Relaxed structures: GdO2

Films of GdO2 with (010) faces were cut to different thicknesses. Each has the bulk's composition, and bare surfaces. The in-plane lattice was held at the bulk's, and all atoms relaxed.

The (010) surface of GdO2 (C2/m), 3.9 Å film, spin-polarized, relaxed in PBEsol:
12
Lattice="6.2766 0 0 -0.8773 6.4861 0 0 0 14.9384" pbc="T T F"
O 2.607 0.519 6.454
O 0.525 2.306 6.526
O 4.874 4.18 6.526
O 2.792 5.968 6.454
Gd 4.564 1.966 6.717
Gd 0.835 4.52 6.717
Gd 1.274 1.277 8.222
Gd 4.125 5.209 8.222
O 5.313 0.937 8.412
O 0.086 5.549 8.412
O 3.231 2.725 8.485
O 2.168 3.762 8.485

The (010) surface of GdO2 (C2/m), 3.9 Å film, spin-polarized, relaxed in r2SCAN:
12
Lattice="6.3411 -0.0075 0 -0.8941 6.5281 0 0 0 14.9384" pbc="T T F"
O 2.636 0.517 6.453
O 0.526 2.323 6.523
O 4.921 4.198 6.523
O 2.811 6.004 6.453
Gd 4.612 1.967 6.713
Gd 0.835 4.553 6.713
Gd 1.282 1.289 8.225
Gd 4.165 5.231 8.225
O 5.368 0.934 8.416
O 0.079 5.587 8.416
O 3.258 2.74 8.485
O 2.189 3.781 8.485

The (010) surface of GdO2 (C2/m), 5.8 Å film, spin-polarized, relaxed in PBEsol:
18
Lattice="6.2766 0 0 -0.8773 6.4861 0 0 0 16.8769" pbc="T T F"
O 2.631 0.543 6.503
O 2.768 5.943 6.503
Gd 4.608 1.986 6.603
O 0.539 2.332 6.563
O 4.86 4.154 6.563
Gd 0.791 4.5 6.603
O 5.241 1.004 8.438
Gd 1.312 1.278 8.438
O 3.211 2.709 8.438
O 2.188 3.778 8.438
Gd 4.087 5.208 8.438
O 0.158 5.482 8.438
Gd 4.608 1.986 10.274
O 0.539 2.332 10.314
O 4.86 4.154 10.314
Gd 0.791 4.5 10.274
O 2.631 0.543 10.374
O 2.768 5.943 10.374

The (010) surface of GdO2 (C2/m), 5.8 Å film, spin-polarized, relaxed in r2SCAN:
18
Lattice="6.3411 -0.0075 0 -0.8941 6.5281 0 0 0 16.8769" pbc="T T F"
O 2.658 0.542 6.494
O 2.789 5.979 6.494
Gd 4.656 1.989 6.591
O 0.54 2.35 6.553
O 4.907 4.171 6.553
Gd 0.79 4.532 6.591
O 5.295 1.003 8.438
Gd 1.323 1.289 8.438
O 3.238 2.725 8.438
O 2.209 3.795 8.438
Gd 4.124 5.231 8.438
O 0.152 5.518 8.438
Gd 4.656 1.989 10.285
O 0.54 2.35 10.323
O 4.907 4.171 10.323
Gd 0.79 4.532 10.285
O 2.658 0.542 10.382
O 2.789 5.979 10.382

The (010) surface of GdO2 (C2/m), 7.8 Å film, spin-polarized, relaxed in PBEsol:
24
Lattice="6.2766 0 0 -0.8773 6.4861 0 0 0 18.8153" pbc="T T F"
O 2.615 0.527 6.474
O 2.785 5.959 6.474
Gd 4.588 1.978 6.646
O 0.524 2.323 6.552
O 4.875 4.163 6.552
Gd 0.811 4.508 6.646
Gd 1.285 1.272 8.349
Gd 4.114 5.215 8.349
O 5.237 0.992 8.46
O 3.209 2.707 8.451
O 2.191 3.779 8.451
O 0.162 5.495 8.46
O 2.629 0.536 10.364
O 0.6 2.251 10.356
O 4.799 4.235 10.356
O 2.77 5.95 10.364
Gd 4.553 1.971 10.467
Gd 0.847 4.515 10.467
Gd 1.25 1.265 12.17
Gd 4.149 5.221 12.17
O 5.314 0.92 12.264
O 3.223 2.716 12.341
O 2.176 3.77 12.341
O 0.086 5.566 12.264

The (010) surface of GdO2 (C2/m), 7.8 Å film, spin-polarized, relaxed in r2SCAN:
24
Lattice="6.3411 -0.0075 0 -0.8941 6.5281 0 0 0 18.8153" pbc="T T F"
O 2.643 0.526 6.46
O 0.525 2.34 6.537
O 4.922 4.181 6.537
O 2.804 5.995 6.46
Gd 4.637 1.98 6.63
Gd 0.81 4.54 6.63
Gd 1.297 1.283 8.341
Gd 4.15 5.238 8.341
O 3.235 2.722 8.444
O 2.212 3.798 8.444
O 5.292 0.989 8.453
O 0.155 5.531 8.453
O 2.659 0.534 10.371
O 0.602 2.267 10.362
O 4.845 4.253 10.362
O 2.788 5.986 10.371
Gd 4.597 1.974 10.474
Gd 0.85 4.547 10.474
Gd 1.257 1.276 12.186
Gd 4.19 5.244 12.186
O 5.369 0.917 12.279
O 0.078 5.604 12.279
O 3.251 2.731 12.355
O 2.196 3.79 12.355
